Relaxed surfaces of TiNi3Si2 (C2/m)

Miller indices refer to the conventional cell with roughly a = 14.8 Å, b = 3.6 Å, c = 8.8 Å, beta = 108.8°. A slab's termination, or an adsorbate's site, needn't be the most stable one. Unless it was free, the lattice is the bulk crystal's, which may come from another functional.

A (11-3) slab (36 Ni, 24 Si and 12 Ti atoms), relaxed in RPBE:
72
Lattice="7.7921 0 0 2.4192 13.0455 0 0 0 22.7607" pbc="T T F"
Si 1.661 4.009 7.348
Si 2.094 9.021 7.28
Ni 2.15 1.789 7.745
Ni 6.145 0.044 7.873
Si 5.513 4.772 7.857
Ni 4.182 8.812 7.923
Ni 8.243 10.505 7.925
Ni 7.733 5.364 7.975
Ni 8.133 7.905 7.977
Si 0.686 0.169 8.127
Ti 2.942 6.366 8.114
Ni 5.833 6.972 8.141
Si 4.394 1.456 8.204
Ti 7.268 2.67 8.152
Ni 2.95 10.927 8.222
Ni 3.67 3.658 8.341
Si 6.355 9.376 8.295
Ti 5.508 11.996 8.396
Ni 1.519 4.375 9.718
Si 8.617 6.617 9.732
Si 9.048 11.76 9.659
Si 4.518 7.637 9.857
Ni 7.231 0.985 10.022
Ni 5.415 2.892 9.996
Ni 4.834 0.196 10.103
Ti 2.072 9.151 10.145
Ni 4.753 9.961 10.097
Ti 2.253 1.608 10.291
Ni 6.829 8.136 10.304
Ni 7.242 10.623 10.324
Ti 6.3 5.458 10.394
Ni 3.381 12.142 10.381
Si 3.599 4.235 10.617
Si 7.741 3.124 10.74
Ni 2.861 6.416 10.79
Si 5.562 12.072 10.977
Si 5.753 1.468 11.784
Ni 8.454 7.124 11.971
Si 3.574 10.416 12.021
Si 7.717 9.305 12.144
Ni 7.935 1.397 12.38
Ni 4.073 2.916 12.437
Ti 5.015 8.081 12.366
Ni 4.487 5.404 12.456
Ti 9.062 11.931 12.47
Ti 1.451 4.389 12.615
Ni 4.062 0.298 12.658
Ni 6.562 3.578 12.663
Ni 4.085 12.554 12.739
Ni 5.901 10.648 12.765
Si 6.798 5.903 12.904
Si 2.699 6.923 13.029
Ni 2.005 9.165 13.043
Si 2.268 1.78 13.101
Ti 5.808 1.543 14.364
Ni 7.645 9.881 14.42
Ni 0.573 2.613 14.539
Si 4.96 4.163 14.466
Si 0.418 0.325 14.634
Ni 5.483 6.568 14.62
Ti 8.374 7.173 14.646
Ti 4.047 10.87 14.609
Si 6.922 12.084 14.557
Ni 3.073 3.034 14.836
Ni 7.134 4.728 14.838
Ni 3.183 5.634 14.783
Ni 3.583 8.176 14.786
Ni 2.752 0.45 14.888
Si 5.803 8.767 14.904
Ni 9.166 11.751 15.016
Si 1.863 9.531 15.413
Si 1.43 4.519 15.48

A (11-3) slab with Cl added as an adsorbate (1 Cl, 36 Ni, 24 Si and 12 Ti atoms), relaxed in RPBE with the first 36 atoms held:
73
Lattice="7.7921 0 0 2.4192 13.0455 0 0 0 22.7607" pbc="T T F"
Si 2.094 9.021 6.03
Si 1.661 4.009 6.098
Ni 2.15 1.789 6.495
Ni 6.145 0.044 6.623
Si 5.513 4.772 6.607
Ni 7.733 5.364 6.725
Ni 8.133 7.905 6.727
Ni 4.182 8.812 6.673
Ni 8.243 10.505 6.675
Si 0.686 0.169 6.877
Ti 7.268 2.67 6.902
Ti 2.942 6.366 6.864
Ni 5.833 6.972 6.891
Si 4.394 1.456 6.954
Si 6.355 9.376 7.045
Ni 2.95 10.927 6.972
Ni 3.67 3.658 7.091
Ti 5.508 11.996 7.146
Si 9.048 11.76 8.409
Ni 1.519 4.375 8.468
Si 8.617 6.617 8.482
Si 4.518 7.637 8.607
Ni 5.415 2.892 8.746
Ni 7.231 0.985 8.772
Ni 4.753 9.961 8.847
Ni 4.834 0.196 8.853
Ti 2.072 9.151 8.895
Ti 2.253 1.608 9.041
Ti 6.3 5.458 9.144
Ni 6.829 8.136 9.054
Ni 7.242 10.623 9.074
Ni 3.381 12.142 9.131
Si 3.599 4.235 9.367
Si 7.741 3.124 9.49
Ni 2.861 6.416 9.54
Si 5.562 12.072 9.727
Si 5.761 1.473 10.535
Ni 8.451 7.121 10.716
Si 3.598 10.412 10.805
Si 7.71 9.306 10.887
Ni 7.969 1.417 11.089
Ti 5.016 8.081 11.109
Ni 4.067 2.92 11.196
Ni 4.489 5.411 11.202
Ti 9.119 11.936 11.152
Ni 4.048 0.321 11.404
Ni 6.563 3.59 11.412
Ti 1.466 4.379 11.35
Ni 4.09 12.528 11.513
Ni 5.888 10.639 11.552
Si 6.802 5.904 11.658
Si 2.696 6.93 11.767
Ni 1.997 9.166 11.771
Si 2.28 1.758 11.926
Ti 5.806 1.601 13.107
Si 4.952 4.188 13.215
Ni 7.685 9.893 13.152
Si 7.078 12.101 13.163
Si 0.374 0.382 13.256
Ni 0.554 2.662 13.257
Ni 5.485 6.594 13.362
Ti 8.379 7.192 13.386
Ni 3.181 5.667 13.536
Ni 3.603 8.198 13.502
Ni 3.064 3.072 13.596
Ni 7.118 4.754 13.605
Si 5.826 8.796 13.621
Ti 4.055 10.906 13.576
Ni 2.792 0.308 13.676
Ni 9.234 11.74 13.742
Si 1.421 4.548 14.223
Si 1.876 9.514 14.164
Cl 4.852 12.014 15.537

A (11-3) slab with Cl added as an adsorbate (1 Cl, 36 Ni, 24 Si and 12 Ti atoms), relaxed in RPBE with the first 36 atoms held:
73
Lattice="7.7921 0 0 2.4192 13.0455 0 0 0 22.7607" pbc="T T F"
Si 2.094 9.021 6.03
Si 1.661 4.009 6.098
Ni 2.15 1.789 6.495
Ni 6.145 0.044 6.623
Si 5.513 4.772 6.607
Ni 7.733 5.364 6.725
Ni 8.133 7.905 6.727
Ni 4.182 8.812 6.673
Ni 8.243 10.505 6.675
Si 0.686 0.169 6.877
Ti 7.268 2.67 6.902
Ti 2.942 6.366 6.864
Ni 5.833 6.972 6.891
Si 4.394 1.456 6.954
Si 6.355 9.376 7.045
Ni 2.95 10.927 6.972
Ni 3.67 3.658 7.091
Ti 5.508 11.996 7.146
Si 9.048 11.76 8.409
Ni 1.519 4.375 8.468
Si 8.617 6.617 8.482
Si 4.518 7.637 8.607
Ni 5.415 2.892 8.746
Ni 7.231 0.985 8.772
Ni 4.753 9.961 8.847
Ni 4.834 0.196 8.853
Ti 2.072 9.151 8.895
Ti 2.253 1.608 9.041
Ti 6.3 5.458 9.144
Ni 6.829 8.136 9.054
Ni 7.242 10.623 9.074
Ni 3.381 12.142 9.131
Si 3.599 4.235 9.367
Si 7.741 3.124 9.49
Ni 2.861 6.416 9.54
Si 5.562 12.072 9.727
Si 5.782 1.473 10.554
Ni 8.449 7.115 10.719
Si 3.566 10.413 10.766
Si 7.728 9.293 10.877
Ni 7.986 1.382 11.099
Ti 5.035 8.061 11.13
Ni 4.088 2.92 11.197
Ni 4.5 5.439 11.165
Ti 9.078 11.951 11.189
Ni 4.082 0.305 11.386
Ni 6.594 3.552 11.43
Ti 1.492 4.358 11.398
Ni 5.878 10.578 11.453
Ni 4.135 12.542 11.532
Si 6.814 5.874 11.665
Si 2.691 6.932 11.769
Ni 1.997 9.176 11.809
Si 2.291 1.773 11.888
Si 4.943 4.208 13.121
Ti 5.755 1.556 13.195
Ni 7.607 9.801 13.158
Si 6.853 11.951 13.162
Ni 0.524 2.593 13.271
Si 0.377 0.3 13.352
Ni 5.454 6.566 13.353
Ti 8.38 7.13 13.41
Ti 3.986 10.821 13.357
Ni 3.151 5.616 13.51
Ni 3.086 3.026 13.643
Ni 7.104 4.717 13.613
Ni 3.537 8.145 13.554
Ni 2.759 0.385 13.709
Si 5.747 8.755 13.703
Ni 9.105 11.71 13.695
Si 1.402 4.497 14.235
Si 1.815 9.501 14.184
Cl 4.172 1.526 15.18

A (11-3) slab with OH added as an adsorbate (1 H, 36 Ni, 1 O, 24 Si and 12 Ti atoms), relaxed in RPBE with the first 36 atoms held:
74
Lattice="7.7921 0 0 2.4192 13.0455 0 0 0 22.7607" pbc="T T F"
Si 2.094 9.021 6.03
Si 1.661 4.009 6.098
Ni 2.15 1.789 6.495
Ni 6.145 0.044 6.623
Si 5.513 4.772 6.607
Ni 7.733 5.364 6.725
Ni 8.133 7.905 6.727
Ni 4.182 8.812 6.673
Ni 8.243 10.505 6.675
Si 0.686 0.169 6.877
Ti 7.268 2.67 6.902
Ti 2.942 6.366 6.864
Ni 5.833 6.972 6.891
Si 4.394 1.456 6.954
Si 6.355 9.376 7.045
Ni 2.95 10.927 6.972
Ni 3.67 3.658 7.091
Ti 5.508 11.996 7.146
Si 9.048 11.76 8.409
Ni 1.519 4.375 8.468
Si 8.617 6.617 8.482
Si 4.518 7.637 8.607
Ni 5.415 2.892 8.746
Ni 7.231 0.985 8.772
Ni 4.753 9.961 8.847
Ni 4.834 0.196 8.853
Ti 2.072 9.151 8.895
Ti 2.253 1.608 9.041
Ti 6.3 5.458 9.144
Ni 6.829 8.136 9.054
Ni 7.242 10.623 9.074
Ni 3.381 12.142 9.131
Si 3.599 4.235 9.367
Si 7.741 3.124 9.49
Ni 2.861 6.416 9.54
Si 5.562 12.072 9.727
Si 5.765 1.478 10.534
Ni 8.452 7.125 10.714
Si 3.6 10.412 10.809
Si 7.704 9.31 10.894
Ni 7.974 1.429 11.095
Ti 5.015 8.083 11.104
Ti 9.128 11.938 11.141
Ni 4.068 2.923 11.199
Ni 4.491 5.415 11.2
Ni 4.049 0.326 11.392
Ni 6.562 3.6 11.409
Ti 1.471 4.375 11.351
Ni 4.082 12.53 11.507
Ni 5.887 10.647 11.569
Si 6.805 5.91 11.656
Si 2.697 6.935 11.766
Ni 1.993 9.165 11.765
Si 2.29 1.751 11.948
Ti 5.809 1.619 13.105
Si 7.131 12.134 13.144
Si 4.954 4.199 13.216
Ni 7.696 9.915 13.163
Si 0.38 0.401 13.263
Ni 0.558 2.678 13.261
Ni 5.491 6.604 13.358
Ti 8.379 7.206 13.381
Ni 3.187 5.679 13.538
Ni 3.612 8.213 13.496
Ni 3.068 3.08 13.607
Ni 7.121 4.765 13.604
Si 5.834 8.807 13.603
Ti 4.083 10.939 13.613
Ni 2.805 0.267 13.676
Ni 9.266 11.745 13.753
Si 1.426 4.564 14.224
Si 1.892 9.522 14.163
O 4.812 11.914 15.139
H 5.592 11.558 15.598

A (11-3) slab with OH added as an adsorbate (1 H, 36 Ni, 1 O, 24 Si and 12 Ti atoms), relaxed in RPBE with the first 36 atoms held:
74
Lattice="7.7921 0 0 2.4192 13.0455 0 0 0 22.7607" pbc="T T F"
Si 2.094 9.021 6.03
Si 1.661 4.009 6.098
Ni 2.15 1.789 6.495
Ni 6.145 0.044 6.623
Si 5.513 4.772 6.607
Ni 7.733 5.364 6.725
Ni 8.133 7.905 6.727
Ni 4.182 8.812 6.673
Ni 8.243 10.505 6.675
Si 0.686 0.169 6.877
Ti 7.268 2.67 6.902
Ti 2.942 6.366 6.864
Ni 5.833 6.972 6.891
Si 4.394 1.456 6.954
Si 6.355 9.376 7.045
Ni 2.95 10.927 6.972
Ni 3.67 3.658 7.091
Ti 5.508 11.996 7.146
Si 9.048 11.76 8.409
Ni 1.519 4.375 8.468
Si 8.617 6.617 8.482
Si 4.518 7.637 8.607
Ni 5.415 2.892 8.746
Ni 7.231 0.985 8.772
Ni 4.753 9.961 8.847
Ni 4.834 0.196 8.853
Ti 2.072 9.151 8.895
Ti 2.253 1.608 9.041
Ti 6.3 5.458 9.144
Ni 6.829 8.136 9.054
Ni 7.242 10.623 9.074
Ni 3.381 12.142 9.131
Si 3.599 4.235 9.367
Si 7.741 3.124 9.49
Ni 2.861 6.416 9.54
Si 5.562 12.072 9.727
Si 5.757 1.473 10.534
Ni 8.456 7.127 10.718
Si 3.556 10.402 10.788
Si 7.726 9.311 10.874
Ni 7.94 1.398 11.132
Ti 5.043 8.063 11.09
Ni 4.085 2.929 11.189
Ni 4.505 5.419 11.2
Ti 9.071 11.951 11.212
Ni 4.061 0.309 11.403
Ni 6.576 3.579 11.416
Ti 1.455 4.407 11.352
Ni 5.879 10.631 11.501
Ni 4.085 12.551 11.49
Si 6.82 5.898 11.652
Si 2.274 1.794 11.846
Si 2.683 6.928 11.784
Ni 1.986 9.148 11.839
Ti 5.824 1.567 13.116
Ni 7.704 9.983 13.083
Si 4.991 4.187 13.216
Ni 0.596 2.631 13.279
Si 6.927 12.118 13.306
Si 0.423 0.339 13.385
Ni 5.534 6.605 13.36
Ni 3.72 8.275 13.415
Ti 4.087 10.908 13.389
Ni 3.223 5.657 13.518
Ti 8.357 7.155 13.523
Ni 2.756 0.468 13.638
Ni 3.101 3.049 13.574
Ni 7.162 4.745 13.595
Si 5.919 8.809 13.612
Ni 9.147 11.82 13.876
Si 1.468 4.535 14.224
Si 1.883 9.593 14.17
O 9.1 8.238 15.251
H 2.045 7.778 15.7

A (11-3) slab with OH added as an adsorbate (1 H, 36 Ni, 1 O, 24 Si and 12 Ti atoms), relaxed in RPBE with the first 36 atoms held:
74
Lattice="7.7921 0 0 2.4192 13.0455 0 0 0 22.7607" pbc="T T F"
Si 2.094 9.021 6.03
Si 1.661 4.009 6.098
Ni 2.15 1.789 6.495
Ni 6.145 0.044 6.623
Si 5.513 4.772 6.607
Ni 7.733 5.364 6.725
Ni 8.133 7.905 6.727
Ni 4.182 8.812 6.673
Ni 8.243 10.505 6.675
Si 0.686 0.169 6.877
Ti 7.268 2.67 6.902
Ti 2.942 6.366 6.864
Ni 5.833 6.972 6.891
Si 4.394 1.456 6.954
Si 6.355 9.376 7.045
Ni 2.95 10.927 6.972
Ni 3.67 3.658 7.091
Ti 5.508 11.996 7.146
Si 9.048 11.76 8.409
Ni 1.519 4.375 8.468
Si 8.617 6.617 8.482
Si 4.518 7.637 8.607
Ni 5.415 2.892 8.746
Ni 7.231 0.985 8.772
Ni 4.753 9.961 8.847
Ni 4.834 0.196 8.853
Ti 2.072 9.151 8.895
Ti 2.253 1.608 9.041
Ti 6.3 5.458 9.144
Ni 6.829 8.136 9.054
Ni 7.242 10.623 9.074
Ni 3.381 12.142 9.131
Si 3.599 4.235 9.367
Si 7.741 3.124 9.49
Ni 2.861 6.416 9.54
Si 5.562 12.072 9.727
Si 5.777 1.47 10.559
Ni 8.446 7.108 10.719
Si 3.557 10.414 10.764
Si 7.728 9.289 10.872
Ni 7.979 1.383 11.106
Ti 5.024 8.063 11.129
Ni 4.084 2.918 11.193
Ni 4.496 5.441 11.163
Ti 9.059 11.952 11.204
Ni 4.078 0.299 11.396
Ni 6.584 3.549 11.431
Ti 1.478 4.352 11.407
Ni 5.872 10.571 11.446
Ni 4.125 12.541 11.524
Si 6.806 5.874 11.667
Si 2.687 6.925 11.773
Ni 1.995 9.167 11.805
Si 2.283 1.771 11.885
Si 4.944 4.231 13.118
Ni 7.607 9.793 13.149
Ti 5.722 1.566 13.219
Si 6.801 11.922 13.176
Ni 0.515 2.58 13.293
Si 0.366 0.298 13.361
Ni 5.452 6.574 13.355
Ti 8.374 7.126 13.407
Ti 3.976 10.835 13.357
Ni 3.145 5.618 13.52
Ni 3.089 3.029 13.632
Ni 7.109 4.715 13.614
Ni 3.531 8.15 13.556
Ni 2.737 0.394 13.722
Si 5.737 8.766 13.696
Ni 9.075 11.722 13.7
Si 1.406 4.48 14.244
Si 1.81 9.509 14.179
O 4.284 1.501 14.679
H 4.344 1.598 15.642
